Relaxed structures from a DFT study of Al on Zn's site next to interstitial O in InGaZnO4 (P2/m); Ga and Zn ordered in rows, on the O site with 2 Ga at 1.89 to 1.90 Å and 2 Zn at 1.99 to 2.34 Å

They can include metastable forms, forms that only their symmetry keeps from distorting, and reference structures, such as a clean host or a free molecule. Many lattices were held, and may come from another functional. Learned potentials proposed many of the starting structures, and made any amorphous part.

A supercell with the defect (1 Al, 24 Ga, 24 In, 97 O and 23 Zn atoms, charge -1), relaxed in r2SCAN:
169
Lattice="-6.6269 -7.6318 8.5523 -6.6422 7.5823 -8.6074 -3.3892 -9.5682 -8.6349" pbc="T T T"
O -9.878 -1.911 -14.968
O -10 -5.759 -12.804
O -6.702 -5.775 -12.842
O -11.637 -2.889 -12.806
O -8.335 -2.913 -12.827
O -10.002 -0.054 -12.808
O -8.302 2.802 -12.67
In -11.679 -4.813 -11.827
In -8.375 -4.817 -11.753
In -10.02 -1.977 -11.728
In -6.69 -1.981 -11.672
In -8.341 0.871 -11.686
O -11.681 -6.718 -10.776
O -6.737 -3.907 -10.664
O -8.374 -1.052 -10.673
O -8.421 -6.706 -10.643
O -10.038 -3.878 -10.612
Zn -11.646 -6.664 -8.805
Ga -13.251 -9.522 -8.659
Ga -6.815 -9.385 -8.657
Ga -14.922 -6.745 -8.658
Ga -8.491 -6.626 -8.714
Zn -6.673 -3.929 -8.682
Ga -10.06 -3.841 -8.665
Zn -8.347 -1.089 -8.695
Zn -9.979 1.818 -8.667
Zn -5.021 -6.939 -8.611
Ga -5.011 -1.082 -8.573
Ga -6.659 1.637 -8.647
Ga -8.184 4.524 -8.59
Al -6.641 7.561 -8.596
O -13.286 -7.65 -8.43
O -6.947 -7.525 -8.402
O -8.458 -4.786 -8.436
O -10.084 -1.984 -8.44
O -6.971 5.835 -8.443
O -10.013 -7.618 -8.321
O -4.974 -4.863 -8.286
O -11.643 -4.771 -8.319
O -6.635 -1.981 -8.285
O -8.295 0.83 -8.269
O -6.684 3.402 -8.301
O -5.093 -9.276 -8.19
O -13.296 -9.595 -6.46
O -14.999 -6.748 -6.489
O -10.054 -3.86 -6.452
O -11.684 -1.026 -6.451
O -9.975 -9.532 -6.391
O -8.445 -6.69 -6.367
O -4.942 -6.723 -6.382
O -3.395 -3.891 -6.439
O -5.035 -1.082 -6.43
O -9.925 1.872 -6.359
O -8.384 4.737 -6.445
O -4.928 4.819 -6.368
Zn -5.031 -10.418 -6.274
O -6.835 -9.577 -6.3
O -11.599 -6.658 -6.308
O -6.627 -3.866 -6.341
O -13.247 -3.817 -6.317
O -8.281 -1.031 -6.322
O -6.696 1.734 -6.287
Ga -14.918 -10.505 -6.227
Ga -5.004 -4.835 -6.163
Zn -6.657 3.739 -6.161
Zn -11.641 -10.546 -6.071
Ga -8.384 -10.526 -6.149
Zn -13.289 -7.66 -6.107
Ga -10.005 -7.65 -6.146
Zn -6.731 -7.637 -6.12
Ga -3.315 -7.645 -6.133
Ga -11.639 -4.789 -6.137
Ga -6.655 -1.982 -6.133
Ga -8.315 0.862 -6.144
Zn -4.97 0.87 -6.063
Zn -8.371 -4.781 -6.039
Zn -10.003 -1.954 -6.02
Zn -3.32 -1.961 -6.022
O -6.733 -13.385 -4.271
O -8.419 -10.565 -4.208
O -10.013 -7.708 -4.195
O -11.642 -4.805 -4.187
O -5.007 -4.808 -4.208
O -6.654 -1.957 -4.189
O -13.288 -1.93 -4.169
O -8.35 0.876 -4.204
O -10.009 -13.403 -4.111
O -11.633 -10.56 -4.096
O -13.29 -7.7 -4.126
O -6.659 -7.602 -4.112
O -8.327 -4.768 -4.054
O -11.633 0.896 -4.059
O -4.93 0.911 -4.082
O -9.975 -1.939 -4.041
O -3.295 -1.92 -4.045
In -6.687 -9.562 -3.209
In -6.649 1.876 -3.19
In -11.678 -12.472 -3.085
In -8.357 -12.438 -3.103
In -10.008 -9.6 -3.053
In -11.645 -6.746 -3.121
In -8.341 -6.713 -3.096
In -5.02 -6.702 -3.064
In -13.294 -3.877 -3.085
In -6.663 -3.853 -3.057
In -3.346 -3.852 -3.059
In -8.302 -0.997 -3.06
In -4.987 -0.989 -3.059
In -9.954 1.874 -3.112
In -3.323 1.898 -3.076
In -9.992 -3.852 -3.015
In -11.623 -0.994 -2.992
In -1.658 -0.97 -2.975
O -11.717 -14.391 -2.071
O -6.687 -11.466 -2.146
O -8.335 -8.643 -2.098
O -10.018 -5.798 -2.061
O -6.653 -0.011 -2.078
O -8.309 -14.316 -1.995
O -10.012 -11.522 -1.956
O -11.667 -8.662 -1.962
O -5.036 -8.617 -1.983
O -13.303 -5.851 -2.008
O -3.364 -5.772 -2.045
O -11.671 -2.926 -2.027
O -5.018 -2.905 -2.046
O -9.913 0.005 -1.96
O -6.673 -5.752 -1.945
O -8.308 -2.889 -1.93
O -1.707 -2.924 -1.928
O -3.339 -0.01 -1.934
Zn -6.679 -11.434 -0.17
Zn -8.329 -8.608 -0.119
Zn -9.993 -5.73 -0.085
Zn -4.967 -2.86 -0.064
Zn -6.628 0.009 -0.091
Ga -10.007 -11.54 -0.019
Ga -5.047 -8.601 -0.04
Ga -6.678 -5.745 -0.003
Ga -8.332 -2.889 0.01
Zn -11.818 -2.775 -0.035
O -9.786 -15.357 0.172
O -8.352 -12.449 0.161
O -10.011 -9.646 0.154
O -11.65 -6.842 0.194
O -5.066 -6.727 0.179
O -6.7 -3.862 0.187
O -8.31 -0.997 0.174
O -11.503 -0.68 0.25
O -6.634 -9.53 0.299
O -8.284 -6.679 0.292
O -9.971 -3.783 0.281
O -3.256 -3.815 0.299
O -4.909 -0.901 0.298
O -6.688 -5.767 2.142
O -8.333 -2.902 2.124
O -9.905 -5.721 2.232
O -4.949 -2.839 2.216
O -8.261 -8.576 2.251
Ga -9.959 -3.821 2.389
Ga -3.316 -3.802 2.427
Zn -8.299 -12.401 2.509
Ga -6.64 -9.525 2.479
Ga -8.293 -6.694 2.454
Zn -6.643 -3.836 2.543
Zn -4.992 -6.685 2.566
O -8.274 -6.71 4.407
In -6.631 -5.729 5.58
O -6.645 -7.608 6.668
